Relaxed structures: R-3m Bi2Te2Se(0001) on P4mm PbTiO3(100)

2 cells of Bi2Te2Se(0001) on 2 of PbTiO3(100), with [1-210] along [001]; the film is strained by +4.5% and −4.0% in the plane and +0.6% along its normal. The learned potential PET-MAD placed the film on the substrate, for up to three pairs of terminations. DFT then relaxed up to 6 Å on each side of the interface, with the rest of the substrate held and the rest of the film rigid, and the same atoms of each slab alone.

The interface (12 Bi, 30 O, 10 Pb, 6 Se, 12 Te and 10 Ti atoms), relaxed in r2SCAN+rVV10:
80
Lattice="0 4.1329 0 -7.7907 0 0 0 0 61.44" pbc="T T F"
O -5.845 2.581 6.578
O -1.95 2.581 6.578
Pb -7.781 3.959 6.59
Pb -3.886 3.959 6.59
O -5.849 0.439 8.439
O -1.954 0.439 8.439
Ti -5.839 2.214 8.426
Ti -1.944 2.214 8.426
O -3.898 2.579 8.458
O -0.002 2.579 8.458
O -5.847 2.558 10.43
O -1.951 2.558 10.43
Pb -7.783 4.118 10.454
Pb -3.887 4.118 10.454
O -5.843 0.443 12.364
O -1.948 0.443 12.364
Ti -5.843 2.231 12.364
Ti -1.948 2.231 12.364
O -3.895 2.542 12.364
O 0 2.542 12.364
Pb -3.895 0.016 14.312
Pb 0 0.016 14.312
O -5.843 2.542 14.312
O -1.948 2.542 14.312
O -5.843 0.443 16.259
O -1.948 0.443 16.259
Ti -5.843 2.231 16.259
Ti -1.948 2.231 16.259
O -3.895 2.542 16.259
O 0 2.542 16.259
Pb -3.895 0.016 18.207
Pb 0 0.016 18.207
O -5.843 2.542 18.207
O -1.948 2.542 18.207
O -5.843 0.458 20.146
O -1.948 0.46 20.145
Ti -5.843 2.226 20.122
Ti -1.948 2.228 20.125
O -3.895 2.542 20.146
O -0.002 2.542 20.147
O -5.844 2.523 22.097
O -1.949 2.527 22.114
Pb -7.79 0.08 22.23
Pb -3.898 0.081 22.231
O -5.844 0.458 23.929
Ti -5.844 2.23 23.915
Ti -1.948 2.252 23.937
O -1.948 0.49 23.99
O -7.784 2.521 24.091
O -3.906 2.521 24.093
Te -5.877 1.343 27.036
Te -1.978 3.367 27.006
Bi -3.365 1.356 28.757
Bi -7.272 3.356 28.765
Se -0.809 1.348 30.613
Se -4.697 3.359 30.607
Bi -6.096 1.321 32.461
Bi -2.201 3.388 32.461
Te -3.56 1.32 34.211
Te -7.456 3.387 34.211
Te -0.788 1.319 37.4
Te -4.683 3.386 37.4
Bi -6.043 1.318 39.151
Bi -2.147 3.385 39.151
Se -3.474 1.319 40.992
Se -7.369 3.385 40.992
Bi -0.902 1.321 42.836
Bi -4.798 3.388 42.836
Te -6.157 1.32 44.586
Te -2.262 3.387 44.586
Te -3.385 1.319 47.775
Te -7.28 3.386 47.775
Bi -0.849 1.318 49.526
Bi -4.744 3.385 49.526
Se -6.124 1.322 51.353
Se -2.229 3.388 51.353
Bi -3.606 1.324 53.2
Bi -7.501 3.39 53.2
Te -1.079 1.323 54.944
Te -4.974 3.389 54.944

The strained slab of R-3m Bi2Te2Se(0001) alone (12 Bi, 6 Se and 12 Te atoms), relaxed in r2SCAN+rVV10:
30
Lattice="0 4.1329 0 -7.7907 0 0 0 0 40.96" pbc="T T F"
Te -5.873 1.323 6.526
Te -1.978 3.39 6.527
Bi -3.35 1.327 8.274
Bi -7.246 3.393 8.274
Se -0.829 1.324 10.118
Se -4.724 3.391 10.12
Bi -6.124 1.325 11.951
Bi -2.229 3.391 11.951
Te -3.588 1.324 13.701
Te -7.484 3.391 13.701
Te -0.816 1.323 16.89
Te -4.712 3.389 16.89
Bi -6.071 1.322 18.641
Bi -2.175 3.388 18.641
Se -3.502 1.323 20.483
Se -7.397 3.389 20.483
Bi -0.931 1.325 22.326
Bi -4.826 3.391 22.326
Te -6.185 1.324 24.076
Te -2.29 3.391 24.076
Te -3.413 1.323 27.265
Te -7.308 3.389 27.265
Bi -0.877 1.322 29.016
Bi -4.772 3.388 29.016
Se -6.152 1.325 30.843
Se -2.257 3.392 30.843
Bi -3.634 1.328 32.69
Bi -7.529 3.394 32.69
Te -1.107 1.327 34.434
Te -5.003 3.393 34.434

The interface (12 Bi, 30 O, 10 Pb, 6 Se, 12 Te and 10 Ti atoms), relaxed in r2SCAN+rVV10:
80
Lattice="0 4.1329 0 -7.7907 0 0 0 0 64" pbc="T T F"
O -7.788 2.51 7.675
O -3.892 2.51 7.675
O -5.842 0.468 7.785
O -1.947 0.468 7.785
Ti -5.845 2.236 7.864
Ti -1.95 2.236 7.864
Pb -3.896 0.076 9.528
Pb 0 0.076 9.528
O -5.843 2.512 9.673
O -1.948 2.512 9.673
O -5.844 0.462 11.639
O -1.949 0.462 11.639
O -7.79 2.549 11.636
O -3.894 2.549 11.636
Ti -5.849 2.227 11.659
Ti -1.954 2.227 11.659
Pb -3.895 0.016 13.572
Pb 0 0.016 13.572
O -5.843 2.542 13.572
O -1.948 2.542 13.572
O -5.843 0.443 15.52
O -1.948 0.443 15.52
Ti -5.843 2.231 15.52
Ti -1.948 2.231 15.52
O -3.895 2.542 15.52
O 0 2.542 15.52
Pb -3.895 0.016 17.468
Pb 0 0.016 17.468
O -5.843 2.542 17.468
O -1.948 2.542 17.468
O -5.843 0.443 19.415
O -1.948 0.443 19.415
Ti -5.843 2.231 19.415
Ti -1.948 2.231 19.415
O -3.895 2.542 19.415
O 0 2.542 19.415
O -5.843 2.552 21.35
Pb -7.789 4.124 21.324
Pb -3.896 4.125 21.324
O -1.948 2.554 21.352
O -5.843 0.427 23.342
O -1.949 0.434 23.346
Ti -5.843 2.211 23.347
Ti -1.947 2.217 23.348
O -3.895 2.571 23.316
O -0.001 2.57 23.315
O -5.844 2.561 25.196
O -1.947 2.582 25.202
Pb -7.788 3.975 25.182
Pb -3.897 3.969 25.186
Te -2.061 1.488 28.401
Te -5.957 3.551 28.442
Bi -7.316 1.472 30.18
Bi -3.399 3.569 30.179
Se -4.801 1.478 32.027
Se -0.914 3.56 32.027
Bi -2.296 1.487 33.873
Bi -6.192 3.553 33.873
Te -7.551 1.486 35.623
Te -3.656 3.553 35.623
Te -4.779 1.485 38.812
Te -0.883 3.551 38.812
Bi -2.242 1.484 40.563
Bi -6.138 3.55 40.563
Se -7.464 1.485 42.404
Se -3.569 3.551 42.404
Bi -4.893 1.487 44.248
Bi -0.998 3.553 44.248
Te -2.357 1.486 45.998
Te -6.253 3.553 45.998
Te -7.376 1.485 49.187
Te -3.48 3.551 49.187
Bi -4.839 1.484 50.938
Bi -0.944 3.55 50.938
Se -2.324 1.487 52.765
Se -6.22 3.554 52.765
Bi -7.597 1.49 54.612
Bi -3.701 3.556 54.612
Te -5.07 1.489 56.356
Te -1.174 3.555 56.356
